Relaxed structures from a DFT study of Co on Cd's site at the intrinsic stacking fault on (111) in CdTe (F-43m)

They can include metastable forms and reference structures, such as a clean host or a free molecule. Learned potentials proposed many of the starting structures, and made any amorphous part.

A guest at one site (Cd59CoTe60, net moment 3 μB), relaxed in r2SCAN:
120
Lattice="13.9106 -8.0313 0 0 16.0625 0 0 0 18.9464" pbc="T T T"
Cd 4.637 0.034 0.052
Cd 2.351 3.997 0.053
Cd 6.926 3.999 0.051
Te 6.953 -3.981 2.838
Te 11.624 -4.031 2.838
Te 9.278 -0.002 2.831
Te 11.561 4.001 2.838
Te 0.029 8.011 2.838
Te 4.638 8.036 2.83
Te 9.245 8.012 2.838
Te 13.907 8.029 2.83
Te 2.321 12.082 2.838
Te 4.637 0.19 2.903
Te 2.484 3.92 2.904
Te 6.791 3.921 2.903
Cd 9.274 -5.353 3.769
Cd 2.35 -1.287 3.773
Cd 6.924 -1.286 3.772
Cd 11.602 -1.344 3.77
Cd 0.061 2.677 3.773
Co 4.638 2.677 3.779
Cd 9.213 2.679 3.773
Cd 2.349 6.64 3.773
Cd 6.928 6.64 3.773
Cd 11.583 6.688 3.77
Cd 0 10.708 3.769
Cd 4.637 10.719 3.77
Te 4.637 2.677 6.415
Te 9.273 -5.354 6.614
Te 2.321 -1.335 6.614
Te 6.953 -1.336 6.614
Te 11.592 -1.338 6.612
Te 0.003 2.678 6.614
Te 9.27 2.678 6.614
Te 2.319 6.689 6.614
Te 6.954 6.69 6.614
Te 11.592 6.693 6.612
Te 0 10.709 6.613
Te 4.636 10.709 6.612
Cd 2.354 1.36 7.516
Cd 6.92 1.359 7.517
Cd 4.637 5.313 7.516
Cd 11.593 -6.694 7.565
Cd 4.637 -2.676 7.564
Cd 9.274 -2.675 7.566
Cd 11.591 1.337 7.566
Cd -0.001 5.354 7.564
Cd 9.273 5.355 7.564
Cd 2.32 9.369 7.565
Cd 6.953 9.37 7.565
Cd -0.001 13.388 7.565
Te 11.595 -6.694 10.412
Te 4.637 -2.677 10.41
Te 9.274 -2.673 10.413
Te 2.332 1.346 10.372
Te 6.941 1.347 10.372
Te 11.589 1.337 10.413
Te 4.637 5.339 10.372
Te 0 5.354 10.41
Te 9.274 5.354 10.41
Te 2.321 9.368 10.412
Te 6.952 9.368 10.412
Te 0 13.389 10.412
Cd 0.013 2.673 11.35
Cd 9.273 -5.354 11.359
Cd 2.321 -1.326 11.35
Cd 6.952 -1.325 11.35
Cd 11.595 -1.34 11.373
Cd 4.636 2.678 11.367
Cd 9.26 2.673 11.35
Cd 2.328 6.684 11.35
Cd 6.945 6.684 11.35
Cd 11.589 6.691 11.372
Cd 0 10.709 11.359
Cd 4.636 10.712 11.372
Te 9.273 -5.354 14.205
Te 2.316 -1.334 14.201
Te 6.957 -1.334 14.201
Te 11.607 -1.347 14.219
Te 0.002 2.674 14.201
Te 4.637 2.677 14.209
Te 9.271 2.674 14.201
Te 2.323 6.693 14.201
Te 6.95 6.693 14.201
Te 11.577 6.685 14.218
Te -0.001 10.708 14.205
Te 4.636 10.726 14.218
Cd 4.636 -2.656 15.175
Cd 9.275 -2.675 15.152
Cd 2.317 1.339 15.158
Cd 6.955 1.339 15.159
Cd 11.592 1.336 15.152
Cd 0.018 5.344 15.176
Cd 9.255 5.344 15.175
Cd 4.636 5.355 15.158
Cd 13.908 5.355 15.151
Cd 2.32 9.371 15.151
Cd 6.953 9.372 15.151
Cd 11.592 9.368 15.151
Te 9.281 -2.68 17.994
Te 4.637 -2.643 18.023
Te 2.318 1.338 18.001
Te 6.956 1.338 18.001
Te 11.598 1.334 17.994
Te 0.031 5.336 18.024
Te 9.245 5.337 18.022
Te 4.637 5.356 18.001
Te 13.903 5.352 17.993
Te 2.319 9.378 17.994
Te 6.954 9.378 17.994
Te 11.585 9.365 17.994
Cd 6.955 -4.007 18.943
Cd 11.6 -4.019 18.943
Cd 9.277 -0.001 18.939
Cd 11.585 4.012 18.943
Cd 0.007 8.026 18.943
Cd 4.636 8.036 18.938
Cd 9.266 8.026 18.943
Cd 13.907 8.03 18.937
Cd 2.319 12.057 18.943

A guest at one site (Cd59CoTe60, net moment 3 μB), relaxed in r2SCAN:
120
Lattice="13.9106 -8.0313 0 0 16.0625 0 0 0 18.9464" pbc="T T T"
Cd 11.59 -4.014 0.002
Cd 13.908 0 0.002
Cd 11.593 4.018 0.002
Cd 9.275 8.031 0.002
Cd 2.319 12.046 0.002
Cd 6.954 12.045 0.002
Te 6.955 -4.01 2.844
Te 11.595 -4.019 2.844
Te 0.006 0.004 2.818
Te 4.636 -0.003 2.821
Te 9.267 0.004 2.817
Te 2.314 4.018 2.821
Te 6.958 4.018 2.82
Te 11.588 4.013 2.844
Te 0.004 8.03 2.844
Te 4.636 8.024 2.818
Te 9.268 8.029 2.844
Te 2.317 12.053 2.844
Cd 4.636 2.678 3.747
Cd 9.273 -5.354 3.789
Cd 2.318 -1.328 3.792
Cd 6.955 -1.328 3.791
Cd 11.584 -1.334 3.773
Cd 0.008 2.672 3.792
Cd 9.265 2.672 3.791
Cd 2.326 6.689 3.792
Cd 6.946 6.688 3.792
Cd 11.599 6.697 3.774
Cd 0 10.709 3.789
Cd 4.636 10.7 3.774
Te 9.273 -5.354 6.633
Te 2.318 -1.318 6.636
Te 6.954 -1.318 6.636
Te 11.589 -1.337 6.617
Te 0.017 2.668 6.637
Te 4.636 2.677 6.588
Te 9.255 2.668 6.635
Te 2.335 6.682 6.637
Te 6.937 6.682 6.636
Te 11.594 6.694 6.617
Te 0 10.708 6.632
Te 4.636 10.706 6.617
Cd 11.598 -6.692 7.577
Cd 4.636 -2.677 7.562
Cd 9.27 -2.672 7.576
Cd 11.586 1.339 7.576
Cd 2.349 1.357 7.621
Cd 6.925 1.356 7.621
Cd 4.636 5.318 7.621
Cd -0.001 5.355 7.562
Cd 9.273 5.355 7.561
Cd 2.321 9.365 7.577
Cd 6.952 9.365 7.576
Cd 0.002 13.39 7.576
Te 11.625 -6.678 10.423
Te 9.244 -2.656 10.422
Te 13.902 -2.673 10.408
Te 11.558 1.353 10.422
Te 9.281 5.358 10.407
Te 2.322 9.334 10.423
Te 6.95 9.333 10.422
Te 0.029 13.407 10.422
Te 4.637 13.377 10.407
Te 2.48 1.432 10.476
Te 6.792 1.433 10.476
Te 4.636 5.166 10.477
Co 4.636 2.677 11.346
Cd 9.273 -5.354 11.354
Cd 2.352 -1.288 11.358
Cd 6.921 -1.288 11.357
Cd 11.581 -1.333 11.363
Cd 0.06 2.681 11.358
Cd 9.212 2.681 11.357
Cd 2.345 6.638 11.358
Cd 6.928 6.638 11.358
Cd 11.601 6.698 11.364
Cd -0.001 10.709 11.353
Cd 4.636 10.697 11.364
Te 4.636 2.677 13.994
Te 9.273 -5.354 14.202
Te 2.32 -1.334 14.204
Te 6.952 -1.335 14.203
Te 11.59 -1.338 14.209
Te 0.004 2.677 14.204
Te 9.268 2.677 14.203
Te 2.32 6.689 14.204
Te 6.952 6.689 14.204
Te 11.593 6.694 14.209
Te 0 10.709 14.202
Te 4.636 10.707 14.209
Cd 2.357 1.362 15.102
Cd 6.915 1.361 15.101
Cd 4.635 5.308 15.102
Cd 11.593 -6.691 15.154
Cd 4.636 -2.676 15.15
Cd 9.27 -2.677 15.153
Cd 11.59 1.341 15.153
Cd 0 5.354 15.151
Cd 9.272 5.354 15.15
Cd 2.317 9.368 15.154
Cd 6.956 9.367 15.153
Cd 0.002 13.386 15.153
Te 6.938 1.348 17.95
Te 11.593 -6.69 17.996
Te 9.27 -2.677 17.995
Te 13.905 -2.674 17.993
Te 2.334 1.348 17.951
Te 11.59 1.341 17.995
Te 4.636 5.336 17.951
Te 9.277 5.357 17.992
Te 2.316 9.368 17.995
Te 6.956 9.367 17.995
Te 0.003 13.386 17.995
Te 4.636 13.381 17.993
Cd 0.017 0.011 18.918
Cd 4.636 0 18.926
Cd 9.255 0.011 18.916
Cd 2.317 4.016 18.926
Cd 6.955 4.016 18.926
Cd 4.636 8.011 18.918

A guest at one site (Cd59CoTe60, net moment 3 μB), relaxed in r2SCAN:
120
Lattice="13.9106 -8.0313 0 0 16.0625 0 0 0 18.9464" pbc="T T T"
Cd 11.605 -4.023 0.022
Cd 6.942 4.009 0.02
Cd 2.318 12.062 0.02
Te 6.962 -4.019 2.831
Te -0.001 -0.001 2.837
Te 4.637 0 2.838
Te 9.28 -0.004 2.832
Te 2.319 4.017 2.837
Te 11.585 4.012 2.831
Te 0 8.039 2.831
Te 4.636 8.039 2.831
Te 9.266 8.027 2.831
Te 11.621 -4.032 2.867
Te 6.927 4 2.865
Te 2.318 12.079 2.865
Cd 9.28 -5.358 3.784
Cd 2.318 -1.304 3.835
Cd 6.958 -1.34 3.773
Cd 11.599 -1.342 3.784
Cd 0.031 2.659 3.835
Cd 4.607 2.66 3.834
Cd 9.267 2.673 3.783
Cd 2.318 6.697 3.773
Cd 6.947 6.689 3.783
Cd 11.588 6.692 3.772
Cd -0.001 10.717 3.782
Cd 4.637 10.716 3.783
Te 9.306 -5.371 6.626
Te 11.623 -1.359 6.626
Te 6.962 -1.342 6.612
Te 9.241 2.661 6.626
Te 2.318 6.7 6.612
Te 6.924 6.673 6.626
Te 11.585 6.689 6.611
Te 0.001 10.744 6.625
Te 4.635 10.745 6.625
Te 2.318 -1.15 6.686
Te 0.163 2.583 6.686
Te 4.473 2.583 6.686
Cd 11.654 -6.696 7.564
Cd 9.284 -2.684 7.562
Cd 4.609 -2.622 7.563
Co 2.318 1.338 7.559
Cd 6.893 1.336 7.564
Cd 11.591 1.338 7.56
Cd 0.034 5.303 7.564
Cd 4.604 5.303 7.564
Cd 9.262 5.348 7.561
Cd 2.318 9.383 7.561
Cd 6.955 9.371 7.56
Cd 0.027 13.44 7.561
Te 2.318 1.338 10.207
Te 11.596 -6.693 10.41
Te 4.634 -2.673 10.409
Te 9.271 -2.676 10.408
Te 6.95 1.338 10.41
Te 11.591 1.339 10.409
Te 0.002 5.35 10.41
Te 4.633 5.351 10.409
Te 9.275 5.356 10.407
Te 2.317 9.368 10.407
Te 6.954 9.37 10.409
Te 0.001 13.39 10.408
Cd 2.317 -1.296 11.313
Cd 0.037 2.655 11.315
Cd 4.599 2.656 11.315
Cd 9.274 -5.352 11.359
Cd 6.952 -1.338 11.364
Cd 11.591 -1.341 11.359
Cd 9.271 2.68 11.359
Cd 2.317 6.691 11.364
Cd 6.955 6.69 11.359
Cd 11.594 6.694 11.363
Cd 0.002 10.71 11.358
Cd 4.633 10.709 11.358
Te 9.277 -5.355 14.205
Te 2.318 -1.322 14.168
Te 6.96 -1.341 14.211
Te 11.595 -1.341 14.205
Te 0.014 2.669 14.169
Te 4.622 2.669 14.169
Te 9.269 2.676 14.205
Te 2.318 6.699 14.21
Te 6.951 6.691 14.205
Te 11.587 6.69 14.21
Te 0 10.713 14.204
Te 4.635 10.713 14.204
Cd 11.605 -6.689 15.141
Cd 4.626 -2.667 15.141
Cd 6.942 1.343 15.142
Cd 11.591 1.339 15.149
Cd 0.003 5.341 15.142
Cd 4.633 5.341 15.142
Cd 6.954 9.371 15.149
Cd 0.009 13.395 15.141
Cd 9.279 -2.68 15.163
Cd 2.318 1.339 15.16
Cd 9.267 5.351 15.161
Cd 2.318 9.378 15.161
Te 11.594 -6.69 17.988
Te 4.634 -2.675 17.988
Te 9.285 -2.684 18.005
Te 2.318 1.339 17.996
Te 6.952 1.341 17.988
Te 11.592 1.339 17.99
Te 9.261 5.348 18.004
Te 0 5.351 17.988
Te 4.636 5.351 17.988
Te 2.318 9.384 18.004
Te 6.954 9.37 17.99
Te 0.002 13.388 17.987
Cd 13.908 -8.032 18.94
Cd 6.954 -4.014 18.936
Cd 4.638 -0.001 18.942
Cd 9.272 0 18.936
Cd 2.318 4.017 18.941
Cd 11.592 4.018 18.935
Cd 0 8.03 18.935
Cd 4.635 8.031 18.935
Cd 9.274 8.031 18.935

A guest at one site (Cd59CoTe60, net moment 3 μB), relaxed in r2SCAN:
120
Lattice="13.9106 -8.0313 0 0 16.0625 0 0 0 18.9464" pbc="T T T"
Te 6.95 -4.013 2.835
Te 11.586 -4.013 2.833
Te 0.014 0.009 2.784
Te 4.62 0.009 2.784
Te 9.269 0.002 2.835
Te 2.317 3.998 2.784
Te 6.959 4.019 2.833
Te 11.595 4.018 2.835
Te -0.001 8.027 2.834
Te 4.636 8.026 2.835
Te 9.276 8.034 2.835
Te 2.317 12.041 2.832
Cd 9.27 -5.352 3.785
Cd 2.317 -1.338 3.759
Cd 6.934 -1.327 3.763
Cd 11.588 -1.337 3.785
Cd 0 2.676 3.759
Cd 4.635 2.677 3.759
Cd 9.275 2.679 3.785
Cd 2.317 6.669 3.763
Cd 6.957 6.694 3.786
Cd 11.611 6.704 3.763
Cd -0.001 10.705 3.785
Cd 4.635 10.705 3.785
Te 9.275 -5.356 6.628
Te 13.908 -5.353 6.601
Te 6.944 -1.333 6.612
Te 11.594 -1.339 6.628
Te 4.638 2.678 6.601
Te 9.27 2.675 6.628
Te 2.318 6.681 6.612
Te 6.951 6.692 6.628
Te 11.601 6.699 6.612
Te -0.001 10.711 6.627
Te 4.636 10.712 6.628
Te 2.317 14.722 6.601
Cd 2.317 1.339 7.536
Cd 11.6 -6.69 7.583
Cd 4.63 -2.67 7.582
Cd 9.265 -2.672 7.564
Cd 6.946 1.341 7.583
Cd 11.591 1.339 7.579
Cd 0.002 5.345 7.582
Cd 4.634 5.345 7.582
Cd 9.28 5.359 7.565
Cd 2.318 9.361 7.564
Cd 6.954 9.37 7.579
Cd 0.006 13.392 7.582
Te 11.609 -6.681 10.432
Te 4.617 -2.666 10.432
Te 9.267 -2.673 10.413
Te 13.909 -2.698 10.432
Te 2.317 1.339 10.38
Te 11.591 1.339 10.426
Te 6.935 1.35 10.432
Te 4.636 5.333 10.432
Te 9.278 5.358 10.413
Te 2.317 9.364 10.412
Te 6.954 9.37 10.427
Te 0.018 13.396 10.432
Cd 9.277 -5.351 11.369
Cd 2.317 -1.301 11.417
Cd 6.948 -1.335 11.364
Cd 11.591 -1.344 11.369
Cd 0.031 2.659 11.417
Cd 4.603 2.659 11.417
Cd 9.267 2.68 11.369
Cd 2.317 6.687 11.364
Cd 6.954 6.687 11.369
Cd 11.597 6.696 11.364
Cd 0.004 10.712 11.369
Cd 4.631 10.712 11.369
Te 9.303 -5.366 14.216
Te 11.616 -1.358 14.215
Te 6.956 -1.339 14.209
Te 9.241 2.666 14.215
Te 2.317 6.696 14.209
Te 6.928 6.673 14.216
Te 11.588 6.692 14.209
Te 0.003 10.742 14.215
Te 4.63 10.742 14.215
Te 2.317 -1.148 14.272
Te 0.162 2.583 14.272
Te 4.471 2.583 14.272
Cd 11.65 -6.689 15.148
Cd 4.603 -2.626 15.148
Co 2.316 1.339 15.144
Cd 6.894 1.343 15.149
Cd 11.59 1.339 15.144
Cd 0.025 5.302 15.148
Cd 4.608 5.301 15.148
Cd 6.953 9.371 15.144
Cd 0.031 13.436 15.148
Cd 9.279 -2.68 15.153
Cd 9.265 5.351 15.154
Cd 2.317 9.378 15.153
Te 2.317 1.339 17.78
Te 11.594 -6.689 17.99
Te 9.268 -2.674 17.995
Te 13.907 -2.682 17.989
Te 6.949 1.343 17.99
Te 11.591 1.339 17.989
Te 4.636 5.349 17.989
Te 9.276 5.357 17.995
Te 2.317 9.365 17.994
Te 6.954 9.37 17.989
Te 0.003 13.387 17.989
Te 4.63 13.387 17.989
Cd 11.587 -4.014 18.939
Cd 0.036 0.022 18.881
Cd 4.598 0.021 18.881
Cd 9.269 0.004 18.939
Cd 13.908 -0.004 18.939
Cd 2.316 3.973 18.881
Cd 6.956 4.018 18.939
Cd 11.595 4.016 18.939
Cd 4.637 8.028 18.939
Cd 9.274 8.035 18.939
Cd 2.316 12.043 18.939
Cd 6.949 12.048 18.94

A guest at one site (Cd59CoTe60, net moment 3 μB), relaxed in r2SCAN:
120
Lattice="13.9106 -8.0313 0 0 16.0625 0 0 0 18.9464" pbc="T T T"
Te -0.001 0 2.624
Te 6.952 -4.014 2.83
Te 11.591 -4.02 2.829
Te 4.632 0.002 2.829
Te 9.273 0 2.826
Te 2.317 4.012 2.829
Te 6.956 4.017 2.83
Te 11.594 4.018 2.828
Te -0.001 8.029 2.83
Te 4.636 8.032 2.826
Te 9.276 8.033 2.828
Te 2.314 12.049 2.829
Cd 2.281 -1.317 3.723
Cd -0.001 2.635 3.723
Cd 11.627 6.714 3.723
Cd 9.271 -5.353 3.775
Cd 6.953 -1.336 3.776
Cd 11.59 -1.34 3.776
Cd 4.637 2.678 3.775
Cd 9.275 2.677 3.776
Cd 13.909 2.676 3.775
Cd 2.319 6.691 3.776
Cd 6.956 6.695 3.776
Cd 4.634 10.709 3.776
Te 9.272 -5.354 6.616
Te 2.302 -1.33 6.574
Te 6.953 -1.336 6.618
Te 11.589 -1.341 6.618
Te -0.001 2.66 6.574
Te 4.637 2.678 6.616
Te 9.276 2.677 6.618
Te 2.32 6.69 6.618
Te 6.955 6.696 6.618
Te 11.606 6.701 6.574
Te -0.001 10.707 6.616
Te 4.633 10.708 6.618
Cd 4.619 -2.667 7.547
Cd -0.001 5.335 7.547
Cd 9.289 5.364 7.547
Cd 11.594 -6.694 7.557
Cd 9.27 -2.679 7.574
Cd 2.315 1.337 7.556
Cd 6.954 1.342 7.575
Cd 11.595 1.337 7.574
Cd 4.639 5.352 7.575
Cd 2.314 9.369 7.575
Cd 6.955 9.374 7.575
Cd -0.001 13.389 7.557
Te 11.593 -6.694 10.404
Te 4.63 -2.673 10.399
Te 9.273 -2.685 10.421
Te 2.315 1.337 10.404
Te 6.948 1.342 10.422
Te 11.597 1.342 10.421
Te -0.001 5.347 10.399
Te 4.636 5.347 10.422
Te 9.279 5.358 10.399
Te 2.311 9.374 10.422
Te 6.961 9.374 10.421
Te -0.001 13.388 10.404
Cd 9.285 -5.361 11.389
Cd 2.314 -1.336 11.365
Cd 6.951 -1.34 11.361
Cd 11.594 -1.341 11.36
Cd -0.001 2.673 11.364
Cd 4.623 2.67 11.389
Cd 9.273 2.681 11.361
Cd 2.314 6.691 11.361
Cd 6.958 6.691 11.361
Cd 11.595 6.695 11.364
Cd -0.001 10.722 11.388
Cd 4.636 10.712 11.361
Te 9.303 -5.372 14.24
Te 2.318 -1.339 14.212
Te 6.96 -1.345 14.208
Te 11.594 -1.33 14.208
Te -0.001 2.678 14.211
Te 4.605 2.66 14.24
Te 9.264 2.675 14.208
Te 2.314 6.701 14.208
Te 6.948 6.686 14.208
Te 11.59 6.692 14.211
Te -0.001 10.743 14.239
Te 4.645 10.707 14.208
Cd 11.623 -6.711 15.211
Cd 4.638 -2.678 15.154
Cd 9.281 -2.682 15.157
Cd 2.286 1.32 15.212
Cd 6.946 1.334 15.157
Cd 11.591 1.348 15.157
Cd 4.627 5.349 15.157
Cd -0.001 5.357 15.154
Cd 9.27 5.353 15.154
Cd 13.909 5.39 15.211
Cd 2.318 9.38 15.157
Cd 6.963 9.365 15.157
Te 4.638 -2.679 17.993
Te 9.3 -2.697 17.999
Te 13.909 -2.674 17.993
Te 6.923 1.324 18
Te 11.594 1.372 18
Te 4.608 5.335 18
Te 9.269 5.352 17.993
Te 2.314 9.404 18
Te 6.985 9.355 18
Te 11.755 -6.788 18.063
Te 2.153 1.244 18.063
Te -0.001 13.575 18.063
Co 13.909 -8.031 18.935
Cd 11.619 -4.069 18.935
Cd 6.963 -4.021 18.935
Cd 4.575 0.002 18.935
Cd 9.272 0 18.929
Cd 13.909 0.01 18.935
Cd 2.289 3.963 18.935
Cd 6.945 4.01 18.935
Cd 11.623 4.066 18.934
Cd 4.636 8.031 18.929
Cd 9.332 8.033 18.934
Cd 2.285 12.097 18.935
